Relaxed structures from a DFT study of Fe on Si's site at the Frank partial of interstitial type in Si (Fd-3m)

They can include metastable forms and reference structures, such as a clean host or a free molecule. Learned potentials proposed many of the starting structures, and made any amorphous part.

The defect in the dipole's cell (FeSi623, net moment 2 μB), relaxed in r2SCAN:
624
Lattice="20.0514 -20.3168 -0.0005 20.2121 20.3168 -0.0013 0 0 15.3992" pbc="T T T"
Si 25.359 -12.396 0.015
Si 25.377 -10.053 0.047
Si 18.66 -9.752 0.022
Si 14.126 -9.146 0.016
Si 20.91 -9.004 0.035
Si 14.143 -6.758 0.048
Si 29.955 4.329 0.031
Si 29.968 6.674 0.005
Si 25.575 6.789 0.033
Si 18.803 9.018 0.03
Si 25.588 9.183 0
Si 21.051 9.769 0.012
Si 14.326 10.045 0.049
Si 14.338 12.387 0.015
Si 27.661 -9.527 0.084
Si 27.66 -7.144 0.089
Si 20.942 -6.651 0.067
Si 29.919 -6.562 0.09
Si 23.224 -5.961 0.077
Si 16.38 -5.891 0.065
Si 29.961 -4.165 0.107
Si 23.286 -3.582 0.104
Si 16.396 -3.512 0.111
Si 25.586 -2.877 0.11
Si 11.804 -2.81 0.12
Si 18.677 -2.735 0.112
Si 21.059 2.749 0.107
Si 27.959 2.871 0.102
Si 23.34 3.528 0.093
Si 16.461 3.6 0.126
Si 23.343 5.91 0.053
Si 16.502 5.976 0.087
Si 9.779 6.554 0.122
Si 18.782 6.666 0.066
Si 12.044 7.135 0.106
Si 12.041 9.516 0.085
Si 25.695 -0.454 0.163
Si 18.736 -0.364 0.172
Si 28.025 0.335 0.226
Si 21.019 0.377 0.159
Si 14.172 2.891 0.157
Si 9.758 4.158 0.171
Si 14.181 0.471 0.271
Si 11.916 -0.295 0.425
Si 31.53 1.577 1.381
Si 8.286 -1.336 1.476
Si 5.997 -1.136 1.604
Si 33.638 -1.085 1.577
Si 35.761 -1.932 1.728
Si 5.938 1.125 1.662
Si 33.76 1.178 1.681
Si 3.826 1.954 1.75
Si 22.073 18.348 1.742
Si 19.742 -19.147 1.771
Si 6.384 -4.763 1.845
Si 8.503 -3.63 1.845
Si 37.812 1.984 1.764
Si 22.129 16.006 1.839
Si 19.925 19.158 1.764
Si 24.114 -16.064 1.876
Si 17.566 -15.991 1.86
Si 19.76 -15.201 1.869
Si 26.443 -13.256 1.94
Si 13.111 -13.157 1.891
Si 19.76 -12.869 1.908
Si 15.288 -12.201 1.906
Si 21.995 -12.142 1.922
Si 15.29 -9.849 1.936
Si 10.812 -9.55 1.911
Si 17.518 -9.003 1.95
Si 10.859 -7.176 1.899
Si 33.338 -4.744 1.9
Si 35.624 -4.24 1.869
Si 31.225 3.801 1.907
Si 6.36 4.736 1.899
Si 33.35 4.846 1.865
Si 28.823 7.274 1.936
Si 22.202 9.03 1.94
Si 28.88 9.639 1.919
Si 24.429 9.89 1.923
Si 17.707 12.15 1.915
Si 24.434 12.248 1.888
Si 19.941 12.879 1.896
Si 13.253 13.249 1.938
Si 26.616 13.229 1.873
Si 19.936 15.211 1.858
Si 28.743 -10.446 2.013
Si 22.02 -9.806 1.957
Si 24.295 -9.179 1.973
Si 31.001 -7.496 2.006
Si 24.323 -6.814 2
Si 17.536 -6.643 1.985
Si 26.604 -6.197 2.016
Si 12.984 -6.021 1.977
Si 19.801 -5.872 1.995
Si 26.659 -3.787 2.035
Si 12.974 -3.588 2.036
Si 19.841 -3.509 2.028
Si 22.136 -2.782 2.031
Si 15.238 -2.733 2.043
Si 24.505 2.751 2.02
Si 19.901 3.527 2.028
Si 26.756 3.622 2.012
Si 19.927 5.891 1.993
Si 26.729 6.062 1.968
Si 13.112 6.201 2.034
Si 22.19 6.667 1.975
Si 15.394 6.819 2.01
Si 8.696 7.491 2.031
Si 15.414 9.182 1.976
Si 17.689 9.814 1.953
Si 10.957 10.44 2.009
Si 28.939 -3.139 2.064
Si 22.206 -0.406 2.064
Si 24.505 0.35 2.078
Si 17.588 0.421 2.103
Si 17.61 2.796 2.051
Si 10.793 3.152 2.131
Si 13.074 3.794 2.072
Si 15.317 -0.339 2.166
Si 28.888 -0.682 2.288
Si 10.871 0.715 2.427
Si 30.904 0.167 3.172
Si 8.814 -0.066 3.34
Si 5.02 -1.927 3.554
Si 32.52 -1.545 3.553
Si 7.134 1.595 3.585
Si 34.691 1.961 3.633
Si 20.744 -18.344 3.708
Si 2.862 -1.16 3.66
Si 36.793 -1.142 3.655
Si 2.83 1.153 3.68
Si 36.827 1.172 3.689
Si 18.888 18.354 3.68
Si 20.829 -16.002 3.791
Si 23.047 -15.265 3.805
Si 16.477 -15.217 3.791
Si 23.08 -12.951 3.844
Si 16.441 -12.895 3.827
Si 18.653 -12.092 3.837
Si 11.962 -10.216 3.833
Si 9.709 -6.528 3.815
Si 5.181 -4.216 3.764
Si 9.727 -4.14 3.795
Si 32.247 -3.844 3.797
Si 7.442 3.878 3.821
Si 29.97 4.214 3.837
Si 34.521 4.253 3.785
Si 29.988 6.596 3.832
Si 32.132 7.74 3.817
Si 27.735 10.276 3.843
Si 21.054 12.109 3.825
Si 27.782 12.635 3.812
Si 23.266 12.92 3.81
Si 16.613 12.959 3.834
Si 23.226 15.242 3.77
Si 16.642 15.275 3.795
Si 18.857 16.011 3.776
Si 25.36 -12.395 3.865
Si 25.378 -10.051 3.896
Si 18.659 -9.751 3.872
Si 27.662 -9.523 3.934
Si 14.125 -9.153 3.864
Si 20.908 -9.006 3.885
Si 27.661 -7.141 3.939
Si 14.143 -6.763 3.897
Si 20.935 -6.655 3.917
Si 29.924 -6.557 3.943
Si 23.215 -5.968 3.928
Si 16.38 -5.893 3.914
Si 27.919 2.84 3.946
Si 23.338 3.527 3.941
Si 23.34 5.91 3.904
Si 16.504 5.974 3.936
Si 18.783 6.665 3.916
Si 25.57 6.793 3.89
Si 18.804 9.017 3.88
Si 25.584 9.187 3.856
Si 12.04 9.518 3.931
Si 21.053 9.768 3.863
Si 14.325 10.048 3.898
Si 14.337 12.392 3.861
Si 29.941 -4.158 3.971
Si 23.267 -3.592 3.957
Si 16.397 -3.513 3.958
Si 25.557 -2.886 3.969
Si 11.804 -2.809 3.971
Si 18.68 -2.736 3.957
Si 18.747 -0.365 4.009
Si 21.035 0.376 3.988
Si 21.059 2.749 3.954
Si 14.173 2.891 4.005
Si 16.462 3.599 3.974
Si 9.757 4.158 4.021
Si 9.778 6.554 3.971
Si 12.043 7.136 3.954
Si 25.569 -0.462 4.063
Si 14.182 0.471 4.118
Si 27.832 0.312 4.166
Si 11.917 -0.295 4.274
Si 8.285 -1.336 5.329
Si 31.379 1.377 5.268
Si 5.996 -1.135 5.457
Si 33.71 -1.098 5.508
Si 5.932 1.126 5.519
Si 33.658 1.164 5.499
Si 19.73 -19.148 5.634
Si 35.817 -1.938 5.596
Si 3.817 1.952 5.613
Si 37.799 1.981 5.635
Si 22.054 18.35 5.59
Si 19.899 19.157 5.61
Si 24.112 -16.066 5.728
Si 17.559 -15.992 5.712
Si 19.754 -15.203 5.721
Si 13.087 -13.193 5.74
Si 10.861 -7.186 5.747
Si 6.383 -4.76 5.704
Si 33.323 -4.719 5.729
Si 35.619 -4.241 5.715
Si 8.502 -3.629 5.698
Si 31.199 3.663 5.721
Si 6.358 4.736 5.749
Si 33.312 4.799 5.716
Si 24.432 12.249 5.742
Si 19.939 12.883 5.744
Si 26.614 13.231 5.735
Si 19.934 15.216 5.706
Si 22.126 16.009 5.689
Si 26.441 -13.256 5.79
Si 19.756 -12.872 5.759
Si 15.27 -12.223 5.755
Si 21.991 -12.146 5.772
Si 15.28 -9.867 5.786
Si 22.014 -9.811 5.807
Si 10.815 -9.564 5.757
Si 24.29 -9.186 5.823
Si 17.509 -9.014 5.8
Si 17.527 -6.653 5.835
Si 12.985 -6.027 5.826
Si 19.791 -5.881 5.845
Si 19.926 5.889 5.843
Si 26.73 6.049 5.816
Si 22.189 6.666 5.827
Si 28.844 7.228 5.769
Si 22.201 9.029 5.792
Si 15.415 9.181 5.822
Si 28.891 9.605 5.76
Si 17.688 9.816 5.801
Si 24.427 9.892 5.778
Si 17.705 12.154 5.761
Si 13.249 13.265 5.776
Si 28.743 -10.448 5.862
Si 31.002 -7.501 5.854
Si 24.313 -6.823 5.851
Si 26.593 -6.209 5.867
Si 26.632 -3.802 5.89
Si 12.976 -3.591 5.885
Si 19.827 -3.517 5.879
Si 28.909 -3.161 5.929
Si 22.116 -2.789 5.885
Si 15.239 -2.735 5.891
Si 22.149 -0.412 5.932
Si 17.592 0.419 5.945
Si 24.486 2.746 5.875
Si 17.61 2.795 5.899
Si 19.899 3.525 5.877
Si 26.745 3.608 5.866
Si 13.076 3.794 5.921
Si 13.113 6.201 5.882
Si 15.394 6.818 5.858
Si 8.695 7.49 5.88
Si 10.958 10.436 5.857
Si 15.32 -0.341 6.011
Si 24.417 0.347 5.961
Si 10.795 3.152 5.98
Si 28.834 -0.719 6.176
Si 10.878 0.715 6.276
Si 8.822 -0.066 7.186
Si 30.846 0.094 7.15
Si 5.008 -1.919 7.402
Si 32.508 -1.574 7.436
Si 7.147 1.596 7.429
Si 2.847 -1.157 7.508
Si 36.799 -1.14 7.534
Si 2.807 1.155 7.542
Si 36.755 1.174 7.538
Si 34.594 1.942 7.475
Si 18.891 18.357 7.547
Si 20.713 -18.347 7.577
Si 20.819 -16.005 7.644
Si 16.461 -15.229 7.642
Si 5.174 -4.207 7.614
Si 9.73 -4.146 7.644
Si 34.502 4.238 7.637
Si 23.22 15.246 7.621
Si 16.64 15.273 7.641
Si 18.853 16.013 7.625
Si 23.039 -15.269 7.656
Si 23.075 -12.955 7.695
Si 16.429 -12.906 7.677
Si 25.355 -12.401 7.716
Si 18.642 -12.101 7.687
Si 11.96 -10.228 7.683
Si 25.372 -10.058 7.746
Si 18.651 -9.76 7.722
Si 14.121 -9.162 7.714
Si 20.899 -9.014 7.735
Si 14.141 -6.77 7.747
Si 9.712 -6.537 7.664
Si 32.242 -3.87 7.655
Si 7.444 3.88 7.67
Si 29.976 4.156 7.675
Si 29.999 6.552 7.677
Si 25.575 6.787 7.74
Si 32.127 7.724 7.669
Si 18.803 9.017 7.728
Si 25.588 9.18 7.704
Si 21.05 9.769 7.712
Si 14.325 10.049 7.741
Si 27.752 10.243 7.693
Si 21.05 12.112 7.674
Si 14.337 12.393 7.698
Si 27.791 12.612 7.661
Si 23.261 12.923 7.66
Si 16.613 12.958 7.683
Si 27.658 -9.533 7.783
Si 27.653 -7.153 7.789
Si 20.926 -6.663 7.767
Si 29.919 -6.577 7.792
Si 23.204 -5.98 7.779
Si 16.376 -5.898 7.765
Si 29.932 -4.184 7.82
Si 23.248 -3.603 7.809
Si 16.392 -3.518 7.809
Si 25.533 -2.903 7.824
Si 11.806 -2.812 7.82
Si 18.673 -2.739 7.81
Si 21.05 2.748 7.807
Si 27.904 2.815 7.8
Si 23.329 3.529 7.795
Si 16.463 3.597 7.824
Si 23.341 5.91 7.756
Si 16.503 5.973 7.785
Si 9.78 6.555 7.82
Si 18.782 6.665 7.765
Si 12.045 7.135 7.803
Si 12.042 9.515 7.779
Si 25.52 -0.479 7.915
Si 18.723 -0.367 7.866
Si 20.997 0.375 7.85
Si 14.174 2.89 7.855
Si 9.759 4.159 7.87
Si 27.777 0.279 8.027
Si 14.187 0.47 7.967
Si 11.922 -0.297 8.123
Si 8.288 -1.337 9.172
Si 31.288 1.318 9.234
Si 5.999 -1.134 9.3
Si 33.681 -1.083 9.39
Si 5.948 1.127 9.361
Si 33.582 1.174 9.387
Si 3.837 1.954 9.449
Si 22.055 18.353 9.445
Si 19.666 -19.145 9.497
Si 6.383 -4.76 9.544
Si 8.503 -3.63 9.543
Si 35.789 -1.941 9.461
Si 37.707 1.97 9.508
Si 22.121 16.011 9.539
Si 19.901 19.161 9.471
Si 24.115 -16.064 9.576
Si 17.537 -16.001 9.568
Si 19.738 -15.213 9.573
Si 26.442 -13.257 9.64
Si 13.079 -13.207 9.594
Si 19.744 -12.881 9.609
Si 15.262 -12.231 9.606
Si 21.98 -12.156 9.623
Si 15.276 -9.873 9.637
Si 10.815 -9.576 9.609
Si 10.861 -7.195 9.598
Si 33.336 -4.752 9.569
Si 35.621 -4.248 9.564
Si 31.19 3.628 9.587
Si 6.36 4.736 9.598
Si 33.3 4.783 9.572
Si 28.872 7.174 9.635
Si 22.2 9.029 9.64
Si 28.904 9.567 9.617
Si 24.427 9.89 9.623
Si 17.704 12.151 9.611
Si 24.432 12.248 9.587
Si 19.937 12.884 9.595
Si 13.253 13.24 9.623
Si 26.612 13.232 9.571
Si 19.928 15.217 9.556
Si 28.742 -10.451 9.713
Si 22.005 -9.821 9.657
Si 24.279 -9.2 9.674
Si 17.505 -9.019 9.651
Si 31.003 -7.512 9.704
Si 24.298 -6.841 9.701
Si 17.525 -6.657 9.686
Si 26.575 -6.237 9.718
Si 12.984 -6.031 9.676
Si 19.787 -5.884 9.697
Si 26.603 -3.841 9.74
Si 12.975 -3.594 9.735
Si 19.823 -3.521 9.732
Si 22.111 -2.792 9.739
Si 15.237 -2.736 9.743
Si 24.482 2.744 9.725
Si 19.898 3.526 9.731
Si 26.743 3.605 9.716
Si 19.925 5.89 9.693
Si 26.734 6.04 9.666
Si 13.113 6.201 9.732
Si 22.188 6.666 9.677
Si 15.394 6.819 9.706
Si 8.696 7.488 9.73
Si 15.414 9.182 9.669
Si 17.688 9.815 9.65
Si 10.958 10.429 9.707
Si 28.873 -3.225 9.771
Si 22.127 -0.415 9.781
Si 24.386 0.345 9.809
Si 17.587 0.419 9.806
Si 17.608 2.795 9.752
Si 10.795 3.151 9.829
Si 13.076 3.794 9.771
Si 15.317 -0.341 9.867
Si 28.765 -0.809 9.979
Si 10.878 0.714 10.124
Si 8.822 -0.069 11.035
Si 30.731 -0.081 11.034
Si 5.021 -1.924 11.248
Si 32.535 -1.664 11.323
Si 7.148 1.595 11.28
Si 20.745 -18.345 11.391
Si 2.865 -1.159 11.354
Si 36.783 -1.135 11.389
Si 2.831 1.153 11.369
Si 36.645 1.177 11.428
Si 34.441 1.93 11.411
Si 18.881 18.362 11.4
Si 20.826 -16.004 11.488
Si 23.044 -15.267 11.504
Si 16.442 -15.238 11.499
Si 23.077 -12.954 11.543
Si 16.419 -12.913 11.531
Si 18.635 -12.105 11.538
Si 11.96 -10.236 11.535
Si 9.71 -6.532 11.508
Si 5.178 -4.212 11.46
Si 9.729 -4.143 11.491
Si 32.263 -3.942 11.507
Si 7.445 3.879 11.52
Si 34.471 4.234 11.509
Si 32.129 7.711 11.529
Si 27.743 10.259 11.521
Si 21.051 12.11 11.522
Si 27.786 12.623 11.497
Si 23.263 12.922 11.507
Si 16.613 12.952 11.534
Si 23.222 15.244 11.467
Si 16.639 15.268 11.492
Si 18.849 16.015 11.477
Si 25.357 -12.4 11.565
Si 25.374 -10.058 11.596
Si 18.648 -9.763 11.572
Si 27.659 -9.535 11.634
Si 14.121 -9.165 11.565
Si 20.898 -9.016 11.585
Si 27.657 -7.156 11.64
Si 14.141 -6.771 11.597
Si 20.926 -6.665 11.618
Si 29.923 -6.587 11.641
Si 23.205 -5.98 11.63
Si 16.376 -5.898 11.615
Si 27.906 2.791 11.636
Si 23.336 3.528 11.649
Si 30.015 4.055 11.582
Si 23.341 5.91 11.605
Si 16.502 5.976 11.636
Si 30.023 6.489 11.561
Si 18.781 6.666 11.615
Si 25.575 6.787 11.585
Si 18.802 9.018 11.579
Si 25.586 9.181 11.55
Si 12.041 9.514 11.632
Si 21.051 9.768 11.561
Si 14.326 10.043 11.592
Si 14.337 12.385 11.553
Si 29.943 -4.2 11.666
Si 23.253 -3.604 11.661
Si 16.393 -3.517 11.661
Si 25.539 -2.902 11.673
Si 11.805 -2.81 11.669
Si 18.674 -2.739 11.663
Si 25.508 -0.481 11.739
Si 18.73 -0.366 11.724
Si 21.01 0.376 11.714
Si 21.055 2.748 11.659
Si 14.173 2.891 11.706
Si 16.461 3.6 11.675
Si 9.759 4.158 11.72
Si 9.78 6.554 11.671
Si 12.045 7.133 11.654
Si 27.754 0.278 11.836
Si 14.183 0.471 11.82
Si 11.919 -0.295 11.974
Si 8.29 -1.337 13.023
Si 6.001 -1.135 13.151
Fe 31.393 -0.482 13.227
Si 5.943 1.125 13.209
Si 19.729 -19.149 13.305
Si 35.831 -1.968 13.327
Si 33.708 -1.155 13.303
Si 33.434 1.114 13.339
Si 3.831 1.953 13.296
Si 37.794 1.979 13.292
Si 22.07 18.348 13.287
Si 19.92 19.157 13.31
Si 24.115 -16.065 13.424
Si 17.559 -15.996 13.408
Si 19.753 -15.203 13.417
Si 10.86 -7.184 13.443
Si 6.384 -4.763 13.393
Si 33.334 -4.772 13.445
Si 35.62 -4.269 13.421
Si 8.503 -3.631 13.393
Si 6.36 4.734 13.448
Si 28.847 7.231 13.448
Si 28.891 9.607 13.441
Si 24.433 12.248 13.436
Si 19.939 12.881 13.443
Si 26.615 13.229 13.419
Si 19.932 15.213 13.402
Si 22.126 16.007 13.387
Si 26.442 -13.258 13.489
Si 13.082 -13.186 13.462
Si 19.757 -12.871 13.455
Si 15.267 -12.222 13.463
Si 21.992 -12.143 13.47
Si 15.28 -9.865 13.489
Si 22.019 -9.806 13.506
Si 10.814 -9.561 13.452
Si 24.296 -9.179 13.523
Si 17.509 -9.013 13.501
Si 24.327 -6.812 13.548
Si 17.529 -6.651 13.536
Si 12.984 -6.025 13.524
Si 19.793 -5.879 13.547
Si 33.298 4.807 13.451
Si 19.926 5.891 13.543
Si 26.736 6.047 13.511
Si 22.189 6.667 13.526
Si 22.201 9.03 13.489
Si 15.413 9.184 13.523
Si 17.688 9.815 13.501
Si 24.428 9.89 13.471
Si 17.705 12.151 13.463
Si 13.254 13.226 13.482
Si 28.742 -10.452 13.564
Si 31 -7.511 13.56
Si 26.612 -6.193 13.564
Si 26.681 -3.777 13.58
Si 12.974 -3.59 13.584
Si 19.831 -3.515 13.583
Si 28.976 -3.117 13.593
Si 22.122 -2.787 13.59
Si 15.237 -2.734 13.593
Si 22.166 -0.41 13.643
Si 24.503 2.746 13.576
Si 17.608 2.797 13.602
Si 19.898 3.527 13.581
Si 26.767 3.606 13.561
Si 31.195 3.654 13.575
Si 13.075 3.795 13.622
Si 13.112 6.201 13.584
Si 15.393 6.82 13.558
Si 8.695 7.487 13.581
Si 10.957 10.429 13.56
Si 29.104 -0.609 13.655
Si 15.316 -0.34 13.717
Si 24.445 0.346 13.671
Si 17.587 0.421 13.657
Si 10.794 3.152 13.68
Si 10.875 0.715 13.975
Si 31.294 1.43 14.362
Si 8.819 -0.068 14.887
Si 5.021 -1.925 15.099
Si 32.288 -1.6 15.129
Si 7.142 1.594 15.131
Si 34.686 1.91 15.143
Si 20.739 -18.343 15.24
Si 2.863 -1.159 15.204
Si 36.836 -1.147 15.24
Si 2.827 1.154 15.22
Si 36.836 1.165 15.217
Si 18.92 18.344 15.243
Si 20.828 -16.001 15.336
Si 16.472 -15.228 15.341
Si 5.179 -4.213 15.31
Si 9.728 -4.143 15.342
Si 34.525 4.213 15.331
Si 27.787 12.622 15.349
Si 23.224 15.242 15.318
Si 18.86 16.003 15.327
Si 23.046 -15.265 15.352
Si 23.08 -12.952 15.392
Si 16.439 -12.902 15.377
Si 18.652 -12.095 15.386
Si 11.961 -10.197 15.385
Si 9.71 -6.533 15.359
Si 32.282 -3.899 15.365
Si 7.443 3.878 15.37
Si 32.129 7.767 15.381
Si 27.746 10.258 15.373
Si 21.052 12.11 15.372
Si 23.265 12.92 15.358
Si 16.615 12.952 15.387
Si 16.644 15.267 15.352
